Relaxed structures from a DFT study of gaseous ZnMe2(thf); name: dimethyl(tetrahydrofuran)zinc

They can include metastable forms and fragments. An ion may have rearranged or come apart. Learned potentials proposed many of the starting structures.

The neutral form of ZnMe2(thf) (6 C, 14 H, 1 O and 1 Zn atoms, singlet), relaxed in ωB97X-D3(BJ):
22
pbc="F F F"
Zn -0.488 -1.314 1.18
C -2.255 -0.597 1.649
H -3.003 -0.808 0.865
H -2.233 0.498 1.794
H -2.636 -1.034 2.588
C 1.245 -2.231 1.266
H 1.411 -2.876 0.385
H 1.323 -2.875 2.158
H 2.089 -1.52 1.313
C 1.388 1.301 -0.784
C -0.005 1.96 -0.628
C -0.971 0.886 -1.143
O -0.274 -0.351 -0.956
C 1.069 -0.079 -1.373
H 2.062 1.875 -1.437
H 1.883 1.194 0.193
H -0.099 2.897 -1.196
H -0.215 2.189 0.427
H -1.92 0.826 -0.596
H -1.181 1.015 -2.221
H 1.101 -0.064 -2.478
H 1.709 -0.891 -1.006

The cation of ZnMe2(thf) (6 C, 14 H, 1 O and 1 Zn atoms, charge +1, doublet), relaxed in ωB97X-D3(BJ):
22
pbc="F F F"
Zn 0.64 0.936 -1.099
C 1.883 1.293 -2.57
H 2.599 2.064 -2.254
H 2.408 0.354 -2.803
H 1.315 1.641 -3.444
C -0.439 2.813 -0.721
H -0.241 2.897 0.356
H 0.035 3.56 -1.363
H -1.444 2.484 -1.019
C -0.093 -2.286 1.546
C -1.404 -1.515 1.734
C -1.052 -0.125 1.229
O -0.053 -0.365 0.177
C 0.412 -1.763 0.213
H 0.621 -2.048 2.35
H -0.236 -3.375 1.526
H -1.743 -1.492 2.778
H -2.207 -1.955 1.123
H -0.575 0.498 2.001
H -1.893 0.418 0.775
H 1.506 -1.752 0.111
H -0.04 -2.282 -0.646

The neutral form of ZnMe(thf) (5 C, 11 H, 1 O and 1 Zn atoms, doublet), relaxed in ωB97X-D3(BJ):
18
pbc="F F F"
Zn 0.299 -1.066 -2.136
C 0.629 -2.713 -1.028
H -0.325 -3.169 -0.71
H 1.192 -3.464 -1.606
H 1.215 -2.467 -0.125
C 0.351 0.63 1.306
C 0.45 1.864 0.376
C -0.678 1.645 -0.644
O -0.932 0.235 -0.622
C -0.855 -0.142 0.759
H 1.26 0.014 1.235
H 0.214 0.901 2.363
H 0.323 2.813 0.917
H 1.426 1.897 -0.129
H -1.601 2.176 -0.348
H -0.419 1.921 -1.675
H -1.792 0.16 1.261
H -0.756 -1.233 0.806

The cation of ZnMe(thf) (5 C, 11 H, 1 O and 1 Zn atoms, charge +1, singlet), relaxed in ωB97X-D3(BJ):
18
pbc="F F F"
Zn -0.255 -1.606 -1.088
C -0.502 -3.175 -2.153
H -0.394 -4.069 -1.521
H -1.506 -3.164 -2.601
H 0.254 -3.201 -2.951
C 0.372 1.346 1.831
C 0.191 2.219 0.585
C 0.471 1.252 -0.552
O -0.009 -0.049 -0.033
C -0.269 0.031 1.422
H 1.439 1.201 2.059
H -0.114 1.769 2.722
H -0.838 2.604 0.52
H 0.879 3.075 0.561
H -0.081 1.463 -1.479
H 1.545 1.139 -0.765
H -1.361 0.026 1.556
H 0.178 -0.858 1.887

The anion of ZnMe(thf) (5 C, 11 H, 1 O and 1 Zn atoms, charge -1, singlet), relaxed in ωB97X-D3(BJ):
18
pbc="F F F"
Zn 2.305 -1.184 -2.046
C 0.65 -2.265 -1.168
H -0.334 -1.758 -1.259
H 0.568 -3.234 -1.705
H 0.811 -2.5 -0.095
C 0.741 0.807 0.841
C 0.04 1.427 -0.389
C -1.444 1.1 -0.159
O -1.584 0.879 1.243
C -0.412 0.154 1.616
H 1.506 0.074 0.546
H 1.229 1.585 1.449
H 0.202 2.515 -0.429
H 0.415 0.996 -1.329
H -2.133 1.911 -0.442
H -1.729 0.183 -0.71
H -0.311 0.218 2.71
H -0.52 -0.907 1.326
